Relaxed structures from a DFT study of Al on Ga's site at the perfect basal screw dislocation in GaN (P63mc)

They can include metastable forms and reference structures, such as a clean host or a free molecule. Learned potentials proposed many of the starting structures, and made any amorphous part.

The defect in the dipole's cell (AlGa287N288, charge +2), relaxed in r2SCAN:
576
Lattice="16.6421 -15.5336 1.5917 16.5744 15.5336 -1.592 0 0 12.7345" pbc="T T T"
N 23.272 7.435 -0.689
Ga 10.366 8.084 -0.631
N 12.206 7.45 -0.479
Ga 21.434 8.088 -0.518
N 21.437 10.042 -0.497
Ga 12.21 10.669 -0.491
N 21.432 4.875 -0.409
Ga 12.219 5.5 -0.42
N 17.738 7.458 -0.411
Ga 15.899 8.092 -0.403
N 15.899 10.042 -0.405
Ga 17.739 10.68 -0.4
Ga 21.417 2.925 -0.257
N 15.905 4.865 -0.317
Ga 17.742 5.509 -0.327
N 17.734 12.631 -0.324
Ga 15.896 13.266 -0.3
N 12.204 2.262 -0.185
N 17.725 2.274 -0.138
Ga 15.895 2.916 -0.147
N 15.929 -0.317 0.137
Ga 17.758 0.329 0.112
N 21.452 -0.313 0.199
Ga 12.239 0.316 0.182
N 3.861 2.275 0.208
Ga 29.742 2.915 0.196
N 17.77 -2.901 0.324
Ga 15.931 -2.268 0.301
Ga 23.255 0.363 0.265
N 12.246 -2.916 0.393
Ga 21.465 -2.267 0.417
N 10.428 -0.323 0.379
N 26.002 2.247 0.352
Ga 10.412 -2.271 0.537
N 23.301 -2.892 0.626
Ga 7.604 2.903 0.556
N 7.613 4.853 0.609
Ga 26.052 5.492 0.633
N 10.404 -5.499 0.656
Ga 23.31 -4.848 0.654
N 27.012 -5.497 0.936
Ga 6.7 -4.85 0.938
N 9.432 7.443 0.947
Ga 24.201 8.082 0.883
N 6.69 -2.893 0.965
Ga 24.214 2.906 1.021
N 24.222 4.853 0.984
Ga 9.442 5.49 0.962
Ga 27.022 -2.268 1.057
N 20.502 7.46 1.088
Ga 13.135 8.087 1.12
N 13.137 10.036 1.106
Ga 20.505 10.678 1.111
N 28.853 -2.916 1.201
Ga 4.853 -2.272 1.174
N 27.038 -0.322 1.213
N 9.392 2.245 1.24
N 13.147 4.859 1.195
Ga 20.503 5.512 1.184
N 14.975 7.453 1.189
Ga 18.663 8.095 1.174
N 18.664 10.045 1.183
Ga 14.976 10.675 1.188
Ga 6.642 0.348 1.318
N 18.666 4.871 1.271
Ga 14.983 5.504 1.262
N 14.974 12.626 1.276
Ga 18.658 13.267 1.276
N 4.837 -0.319 1.39
Ga 28.849 0.319 1.411
N 20.478 2.275 1.378
Ga 13.138 2.913 1.397
Ga 18.653 2.922 1.429
N 32.534 -0.317 1.455
Ga 1.147 0.328 1.48
N 14.969 2.27 1.46
N 15 -13.262 1.724
N 18.689 -0.314 1.728
Ga 15 0.322 1.712
Ga 20.513 0.342 1.743
Ga 18.679 -12.611 1.752
N 13.175 -0.321 1.789
N 28.811 2.263 1.779
Ga 4.793 2.926 1.839
N 18.699 -10.661 1.913
Ga 15.016 -10.029 1.923
N 15.01 -2.907 1.908
Ga 18.695 -2.266 1.907
Ga 26.986 2.91 1.949
N 13.181 -10.673 1.99
Ga 20.535 -10.02 1.999
N 15.009 -8.078 1.995
Ga 18.696 -7.438 2.009
N 18.7 -5.486 2.001
Ga 15.01 -4.858 1.997
N 20.533 -2.899 2.009
Ga 13.171 -2.273 1.958
N 24.297 -0.308 2.013
Ga 9.441 0.316 1.963
N 6.591 2.243 2.023
N 20.536 -8.071 2.095
Ga 13.169 -7.446 2.065
N 13.172 -5.496 2.079
Ga 20.54 -4.853 2.072
N 9.466 -8.09 2.239
N 9.463 -2.905 2.169
Ga 24.249 -2.254 2.227
N 26.997 4.851 2.185
Ga 6.663 5.49 2.191
Ga 24.236 -7.448 2.299
N 24.243 -5.492 2.268
Ga 9.471 -4.859 2.261
N 7.634 -5.495 2.507
Ga 26.08 -4.856 2.516
Ga 7.638 -2.258 2.547
N 23.27 7.443 2.498
N 26.072 -2.904 2.607
N 10.388 4.849 2.593
Ga 23.272 5.491 2.585
Ga 10.366 8.084 2.553
N 23.202 2.243 2.746
N 12.206 7.45 2.704
Ga 21.432 8.092 2.666
N 21.436 10.044 2.687
Ga 12.21 10.669 2.693
N 3.921 -2.902 2.765
Ga 29.779 -2.272 2.819
N 7.686 -0.312 2.758
Ga 26.052 0.32 2.814
Ga 10.379 2.907 2.83
N 21.431 4.876 2.776
Ga 12.22 5.5 2.763
N 17.738 7.458 2.772
Ga 15.899 8.092 2.781
N 15.899 10.042 2.778
Ga 17.739 10.68 2.784
Ga 21.405 2.928 2.935
N 15.906 4.864 2.867
Ga 17.743 5.509 2.857
N 17.734 12.631 2.86
Ga 15.896 13.266 2.884
N 2.076 -0.315 3.046
N 29.782 -0.322 2.988
Ga 3.9 0.338 3.031
N 12.204 2.262 2.998
N 17.728 2.275 3.044
Ga 15.897 2.916 3.036
Ga 31.608 0.323 3.065
N 17.757 -13.259 3.321
Ga 15.926 -12.617 3.331
N 15.93 -0.316 3.32
Ga 17.759 0.329 3.295
N 21.448 -0.318 3.383
Ga 12.239 0.316 3.366
N 3.861 2.275 3.391
Ga 29.744 2.914 3.381
N 15.939 -10.668 3.501
Ga 17.775 -10.024 3.51
N 17.771 -2.901 3.507
Ga 15.932 -2.268 3.484
Ga 23.253 0.352 3.454
N 26.002 2.246 3.539
N 21.464 -10.657 3.592
Ga 12.254 -10.032 3.606
N 17.773 -8.074 3.594
Ga 15.932 -7.441 3.587
N 15.935 -5.49 3.59
Ga 17.774 -4.853 3.584
N 12.246 -2.915 3.576
Ga 21.464 -2.27 3.601
N 10.428 -0.323 3.562
N 12.241 -8.082 3.664
Ga 21.466 -7.441 3.701
N 21.471 -5.488 3.68
Ga 12.244 -4.865 3.677
Ga 10.412 -2.271 3.72
Ga 7.604 2.903 3.739
Ga 10.399 -7.45 3.816
N 10.405 -5.497 3.84
Ga 23.31 -4.848 3.838
N 23.301 -2.891 3.809
N 7.614 4.853 3.793
Ga 26.051 5.491 3.817
N 23.304 -8.089 3.87
N 27.012 -5.498 4.12
Ga 6.7 -4.85 4.121
N 6.69 -2.893 4.149
Ga 9.442 5.49 4.145
N 9.431 7.443 4.131
Ga 24.202 8.085 4.069
Ga 27.021 -2.268 4.24
Ga 24.215 2.905 4.217
N 24.221 4.852 4.167
N 20.501 7.461 4.272
Ga 13.135 8.087 4.304
N 13.137 10.036 4.29
Ga 20.505 10.679 4.295
N 28.853 -2.917 4.384
Ga 4.853 -2.272 4.357
N 27.037 -0.323 4.398
N 9.392 2.245 4.424
N 13.147 4.859 4.379
Ga 14.983 5.504 4.445
Ga 20.503 5.514 4.369
N 14.975 7.453 4.372
Ga 18.662 8.095 4.358
N 18.664 10.046 4.367
Ga 14.976 10.675 4.372
Ga 6.642 0.348 4.501
N 18.666 4.872 4.455
N 14.973 12.626 4.46
Ga 18.658 13.267 4.459
N 4.837 -0.319 4.574
N 32.534 -0.317 4.639
Ga 28.848 0.318 4.595
N 14.971 2.27 4.643
N 20.473 2.275 4.568
Ga 13.139 2.913 4.58
Ga 18.65 2.923 4.615
Ga 1.147 0.328 4.664
N 15.001 -13.262 4.909
Ga 18.679 -12.611 4.936
N 18.687 -0.315 4.912
Ga 15.001 0.322 4.895
Ga 20.511 0.34 4.928
N 13.176 -0.321 4.972
N 28.811 2.263 4.963
Ga 4.793 2.926 5.023
N 18.699 -10.661 5.096
Ga 15.016 -10.029 5.107
N 15.01 -2.907 5.092
Ga 13.171 -2.273 5.142
Ga 18.694 -2.266 5.091
Ga 9.441 0.315 5.147
Ga 26.986 2.909 5.136
N 13.181 -10.673 5.174
Ga 20.535 -10.02 5.182
N 15.01 -8.079 5.179
Ga 13.169 -7.446 5.249
Ga 18.696 -7.438 5.193
N 18.7 -5.487 5.184
Ga 15.01 -4.858 5.18
N 20.532 -2.901 5.193
N 24.296 -0.31 5.199
N 6.591 2.243 5.207
N 20.536 -8.071 5.278
N 13.172 -5.496 5.263
Ga 20.54 -4.854 5.256
N 9.466 -8.091 5.422
Ga 9.471 -4.858 5.445
N 9.463 -2.904 5.352
Ga 24.248 -2.255 5.411
N 26.996 4.85 5.369
Ga 6.663 5.49 5.375
Ga 24.236 -7.448 5.482
N 24.243 -5.492 5.451
N 7.634 -5.493 5.692
Ga 26.08 -4.856 5.7
Ga 7.638 -2.258 5.731
N 23.27 7.443 5.682
Ga 10.365 8.084 5.736
N 26.071 -2.904 5.791
N 10.388 4.849 5.777
Ga 23.273 5.49 5.771
Ga 21.432 8.092 5.85
N 3.921 -2.901 5.949
N 7.686 -0.312 5.942
N 23.202 2.243 5.942
Ga 12.22 5.5 5.947
N 12.206 7.45 5.888
N 21.436 10.045 5.87
Ga 12.21 10.669 5.877
Ga 29.778 -2.272 6.003
Ga 26.051 0.32 5.999
Ga 10.379 2.907 6.013
N 21.431 4.876 5.959
Ga 17.743 5.509 6.041
N 17.738 7.458 5.956
Ga 15.899 8.092 5.965
N 15.899 10.042 5.962
Ga 17.739 10.68 5.968
N 17.734 12.631 6.043
Ga 21.405 2.927 6.122
N 15.906 4.865 6.051
Ga 15.896 13.266 6.067
N 2.076 -0.315 6.23
N 29.781 -0.322 6.172
Ga 3.9 0.338 6.214
Ga 31.607 0.323 6.249
N 12.205 2.261 6.181
N 17.728 2.275 6.23
Ga 15.896 2.916 6.22
N 17.757 -13.259 6.505
Ga 15.925 -12.617 6.516
N 15.929 -0.317 6.504
Ga 12.239 0.316 6.55
Ga 17.758 0.329 6.479
N 21.447 -0.319 6.567
Ga 23.252 0.352 6.639
N 3.861 2.275 6.575
Ga 29.742 2.914 6.567
N 15.939 -10.668 6.685
Ga 17.775 -10.024 6.694
N 17.771 -2.901 6.691
Ga 15.931 -2.268 6.668
N 10.428 -0.323 6.746
N 26 2.245 6.726
N 21.464 -10.657 6.775
Ga 12.253 -10.033 6.79
N 12.241 -8.083 6.848
N 17.773 -8.074 6.778
Ga 15.932 -7.441 6.771
N 15.935 -5.49 6.774
Ga 17.774 -4.853 6.768
N 12.246 -2.916 6.76
Ga 21.463 -2.27 6.785
Ga 21.466 -7.441 6.884
N 21.471 -5.488 6.864
Ga 12.244 -4.866 6.861
Ga 10.412 -2.271 6.904
Ga 7.605 2.903 6.923
Ga 10.399 -7.451 7
N 10.405 -5.497 7.024
Ga 23.309 -4.847 7.022
N 23.3 -2.891 6.994
N 7.614 4.853 6.976
Ga 26.051 5.489 7.001
N 23.304 -8.089 7.053
N 27.012 -5.497 7.304
Ga 6.7 -4.85 7.306
N 6.691 -2.893 7.333
Ga 9.442 5.49 7.329
N 9.431 7.443 7.314
Ga 24.202 8.082 7.254
Ga 27.02 -2.267 7.424
Ga 24.213 2.903 7.415
N 24.222 4.851 7.352
Ga 4.853 -2.272 7.541
N 20.502 7.461 7.456
Ga 13.135 8.087 7.487
Ga 18.663 8.095 7.542
N 13.137 10.036 7.474
Ga 20.505 10.678 7.479
N 28.852 -2.916 7.568
N 27.034 -0.322 7.583
N 9.393 2.245 7.607
N 13.147 4.859 7.562
N 18.666 4.872 7.639
Ga 14.983 5.504 7.629
Ga 20.504 5.514 7.554
N 14.974 7.453 7.556
N 18.664 10.046 7.551
Ga 14.976 10.675 7.556
N 14.973 12.626 7.643
Ga 18.658 13.267 7.643
Ga 6.642 0.348 7.685
N 4.837 -0.319 7.758
N 32.535 -0.317 7.823
Ga 1.148 0.328 7.847
Ga 28.846 0.318 7.779
N 14.969 2.27 7.826
N 20.476 2.275 7.755
Ga 13.138 2.913 7.764
Ga 18.651 2.923 7.8
N 15 -13.262 8.093
Ga 18.679 -12.611 8.119
N 18.687 -0.315 8.096
Ga 15.001 0.322 8.079
Ga 20.511 0.34 8.112
N 28.808 2.262 8.149
N 13.175 -0.322 8.156
Ga 4.793 2.926 8.206
N 18.699 -10.661 8.28
Ga 15.016 -10.029 8.29
N 15.01 -2.907 8.276
Ga 13.171 -2.273 8.325
Ga 18.694 -2.266 8.275
Ga 9.441 0.316 8.33
Ga 26.98 2.906 8.326
N 13.18 -10.674 8.358
Ga 20.535 -10.02 8.366
N 15.009 -8.079 8.363
Ga 13.168 -7.447 8.432
Ga 18.696 -7.438 8.377
N 13.172 -5.497 8.447
N 18.7 -5.487 8.368
Ga 15.01 -4.859 8.364
Ga 20.54 -4.854 8.44
N 20.532 -2.9 8.377
N 24.29 -0.305 8.383
N 6.591 2.243 8.39
N 20.536 -8.071 8.462
N 9.463 -2.905 8.536
N 9.466 -8.093 8.605
N 24.243 -5.492 8.635
Ga 9.471 -4.859 8.629
Ga 24.247 -2.251 8.596
N 26.997 4.848 8.554
Ga 6.663 5.49 8.558
Ga 24.236 -7.448 8.666
N 7.634 -5.495 8.876
Ga 26.08 -4.855 8.883
Ga 7.638 -2.258 8.914
N 23.271 7.437 8.867
Ga 10.366 8.084 8.92
N 26.07 -2.903 8.975
N 10.388 4.849 8.96
Ga 23.278 5.481 8.961
Ga 21.434 8.089 9.034
N 3.921 -2.902 9.133
N 7.686 -0.312 9.126
N 21.431 4.876 9.144
Ga 12.22 5.5 9.13
N 12.206 7.45 9.072
N 17.738 7.458 9.14
Ga 15.899 8.092 9.148
N 15.899 10.042 9.146
N 21.436 10.043 9.054
Ga 12.21 10.67 9.06
Ga 29.779 -2.272 9.186
Ga 26.044 0.328 9.182
N 23.217 2.263 9.16
Ga 10.378 2.907 9.197
N 15.905 4.865 9.234
Ga 17.742 5.509 9.224
Ga 17.739 10.68 9.151
N 17.734 12.631 9.227
Ga 21.41 2.926 9.309
Ga 15.896 13.266 9.251
N 2.076 -0.315 9.414
N 29.783 -0.322 9.355
Ga 3.9 0.338 9.398
Ga 31.608 0.323 9.432
N 12.204 2.262 9.365
N 17.725 2.274 9.413
Ga 15.895 2.916 9.403
N 17.757 -13.259 9.689
Ga 15.926 -12.617 9.699
N 15.929 -0.317 9.687
Ga 12.239 0.316 9.733
Ga 17.758 0.329 9.663
Ga 29.744 2.915 9.748
N 21.448 -0.317 9.751
Ga 23.251 0.36 9.828
N 3.861 2.275 9.758
N 15.939 -10.668 9.869
Ga 17.775 -10.024 9.878
N 12.246 -2.916 9.943
N 17.77 -2.901 9.875
Ga 15.931 -2.268 9.852
N 10.428 -0.323 9.929
N 25.958 2.268 9.914
N 21.464 -10.657 9.959
Ga 12.252 -10.033 9.974
N 12.24 -8.083 10.031
N 17.773 -8.074 9.962
Ga 15.932 -7.441 9.954
N 15.935 -5.49 9.957
N 21.471 -5.488 10.048
Ga 12.243 -4.867 10.044
Ga 17.774 -4.853 9.951
Ga 21.464 -2.268 9.968
Ga 21.466 -7.441 10.068
Ga 10.412 -2.271 10.087
Ga 7.604 2.903 10.106
N 23.304 -8.089 10.237
Ga 10.398 -7.454 10.185
N 10.404 -5.5 10.208
Ga 23.309 -4.848 10.205
N 23.3 -2.892 10.177
N 7.614 4.853 10.16
Ga 26.043 5.481 10.184
Ga 24.202 8.084 10.435
N 27.012 -5.497 10.487
Ga 6.7 -4.85 10.489
N 6.69 -2.893 10.516
N 24.223 4.798 10.534
Ga 9.442 5.49 10.512
N 9.432 7.443 10.498
Ga 27.02 -2.264 10.606
Al 24.222 2.9 10.569
N 20.501 7.46 10.639
Ga 4.853 -2.272 10.725
N 13.147 4.859 10.746
Ga 20.502 5.513 10.736
N 14.974 7.453 10.739
Ga 13.135 8.087 10.671
Ga 18.662 8.095 10.725
N 13.137 10.036 10.657
N 18.664 10.045 10.734
Ga 14.976 10.676 10.739
Ga 20.505 10.677 10.662
N 28.852 -2.915 10.751
N 27.035 -0.316 10.761
N 9.392 2.245 10.791
N 18.665 4.872 10.822
Ga 14.983 5.504 10.812
N 14.973 12.626 10.827
Ga 18.658 13.266 10.827
N 4.837 -0.319 10.941
Ga 6.642 0.348 10.869
N 20.469 2.274 10.935
Ga 13.138 2.913 10.947
N 32.535 -0.317 11.006
Ga 1.148 0.328 11.031
Ga 28.848 0.32 10.96
N 14.969 2.27 11.01
Ga 18.648 2.923 10.983
N 15.001 -13.262 11.276
Ga 18.679 -12.611 11.303
N 13.175 -0.322 11.339
N 18.686 -0.315 11.28
Ga 15 0.322 11.262
Ga 20.509 0.341 11.294
N 28.807 2.264 11.328
Ga 4.793 2.926 11.39
N 13.181 -10.673 11.542
N 18.699 -10.661 11.464
Ga 15.016 -10.029 11.474
Ga 20.535 -10.02 11.549
N 15.01 -8.078 11.546
Ga 15.01 -4.859 11.548
N 15.009 -2.907 11.459
Ga 13.171 -2.273 11.509
Ga 18.694 -2.266 11.459
Ga 9.441 0.316 11.514
Ga 26.984 2.913 11.497
N 20.536 -8.071 11.646
Ga 13.169 -7.446 11.615
Ga 18.696 -7.438 11.56
N 13.172 -5.496 11.63
N 18.7 -5.486 11.552
Ga 20.54 -4.853 11.624
N 20.533 -2.899 11.561
N 24.299 -0.312 11.566
N 6.591 2.243 11.574
N 9.463 -2.905 11.72
N 26.998 4.854 11.737
Ga 6.663 5.49 11.742
N 9.463 -8.098 11.789
Ga 24.236 -7.447 11.849
N 24.244 -5.491 11.818
Ga 9.471 -4.858 11.812
Ga 24.249 -2.256 11.779
N 7.635 -5.494 12.059
Ga 26.081 -4.855 12.067
Ga 7.638 -2.258 12.098
N 10.388 4.849 12.144
Ga 23.277 5.479 12.127
N 26.073 -2.903 12.158
N 3.922 -2.903 12.316
N 7.686 -0.312 12.309
N 23.226 2.258 12.255
Ga 29.779 -2.271 12.369
Ga 26.054 0.319 12.365
Ga 10.378 2.907 12.38
N 29.782 -0.321 12.538
N 2.076 -0.316 12.597
Ga 3.9 0.338 12.581
Ga 31.608 0.323 12.615
N 17.757 -13.259 12.873
Ga 15.926 -12.616 12.883
N 15.939 -10.667 13.052
N 21.464 -10.657 13.143
Ga 17.775 -10.024 13.061
N 17.773 -8.074 13.145
Ga 15.932 -7.441 13.138
N 15.935 -5.49 13.141
Ga 17.774 -4.853 13.135
Ga 12.253 -10.031 13.156
N 12.241 -8.081 13.215
N 21.471 -5.488 13.231
Ga 12.243 -4.866 13.227
Ga 21.466 -7.441 13.252
N 23.304 -8.089 13.42
Ga 10.398 -7.453 13.366
